Relaxed crystal structures

SiC (Aem2), relaxed in r2SCAN:
{"group": "Aem2", "cell": {"a": 5.569, "b": 9.396, "c": 5.047}, "sites": [["Si", "8d", 0.1572, 0.0942, 0], ["C", "8d", 0.1736, 0.0949, 0.3751], ["Si", "4c", 0.3455, 0.25, 0.5012], ["C", "4c", 0.3358, 0.25, 0.8747]]}
